Relaxed structures from a DFT study of gaseous La(SMe)3; name: tris(methanethiolato)lanthanum

They can include metastable forms and fragments. An ion may have rearranged or come apart. Learned potentials proposed many of the starting structures.

The neutral form of La(SMe)3 (3 C, 9 H, 1 La and 3 S atoms, singlet), relaxed in ωB97X-D3(BJ):
16
pbc="F F F"
La 0.001 0.004 0.001
C -1.846 -0.117 2.556
S -0.031 -0.132 2.663
H -2.24 -0.059 1.517
H -2.263 -1.034 2.996
H -2.254 0.75 3.093
C -1.294 0.166 -2.872
S -2.294 0.084 -1.355
H -0.197 0.16 -2.694
H -1.51 -0.695 -3.52
H -1.516 1.089 -3.426
C 3.141 -0.05 0.316
S 2.324 0.043 -1.306
H 2.438 -0.084 1.177
H 3.782 0.829 0.472
H 3.76 -0.955 0.381

The cation of La(SMe)3 (3 C, 9 H, 1 La and 3 S atoms, charge +1, doublet), relaxed in ωB97X-D3(BJ):
16
pbc="F F F"
La 0.514 1.06 -1.001
C -0.916 -1.079 1.51
S 0.589 -0.076 1.487
H -1.389 -1.142 0.521
H -0.656 -2.087 1.857
H -1.613 -0.622 2.227
C -2.373 1.494 -0.607
S -1.792 0.573 -2.059
H -1.577 1.801 0.125
H -2.882 2.418 -0.909
H -3.061 0.876 -0.015
C 3.134 -0.584 -0.611
S 1.536 -1.413 -0.773
H 3.118 0.512 -0.817
H 3.833 -1.018 -1.339
H 3.534 -0.716 0.403

The anion of La(SMe)3 (3 C, 9 H, 1 La and 3 S atoms, charge -1, doublet), relaxed in ωB97X-D3(BJ):
16
pbc="F F F"
La -0.013 -0.437 -0.021
C -1.849 -0.092 2.522
S -0.043 0.054 2.665
H -2.208 -0.309 1.493
H -2.225 -0.908 3.157
H -2.343 0.845 2.82
C -1.263 0.209 -2.859
S -2.277 0.314 -1.354
H -0.222 -0.136 -2.683
H -1.704 -0.5 -3.575
H -1.176 1.194 -3.343
C 3.115 -0.067 0.339
S 2.322 0.24 -1.269
H 2.42 -0.424 1.128
H 3.571 0.854 0.733
H 3.894 -0.837 0.246

The neutral form of La(SMe)2 (2 C, 6 H, 1 La and 2 S atoms, doublet), relaxed in ωB97X-D3(BJ):
11
pbc="F F F"
La -0.97 0.924 -0.004
C -1.215 -1.491 1.926
S 0.258 -1.247 0.893
H -2.04 -0.778 1.72
H -1.639 -2.48 1.753
H -0.97 -1.385 2.983
C 1.41 1.222 -1.838
S -0.057 2.27 -2.089
H 1.582 0.595 -2.713
H 2.286 1.843 -1.655
H 1.355 0.526 -0.977

The cation of La(SMe)2 (2 C, 6 H, 1 La and 2 S atoms, charge +1, singlet), relaxed in ωB97X-D3(BJ):
11
pbc="F F F"
La 0.324 0.674 1.171
C 0.042 -2.218 1.065
S 1.664 -1.496 1.449
H -0.811 -1.494 1.032
H 0.049 -2.695 0.087
H -0.227 -2.936 1.838
C -0.169 2.14 -1.345
S -0.935 0.52 -1.066
H 0.388 2.126 -2.281
H -0.913 2.934 -1.37
H 0.589 2.446 -0.58

The anion of La(SMe)2 (2 C, 6 H, 1 La and 2 S atoms, charge -1, singlet), relaxed in ωB97X-D3(BJ):
11
pbc="F F F"
La -0.42 -1.938 1.847
C 1.974 -0.25 -0.376
S 1.925 -1.856 0.489
H 2.967 0.19 -0.266
H 1.247 0.457 0.03
H 1.766 -0.388 -1.439
C -1.852 0.82 -0.169
S -2.317 -0.062 1.356
H -2.748 1.007 -0.766
H -1.387 1.778 0.074
H -1.155 0.241 -0.78
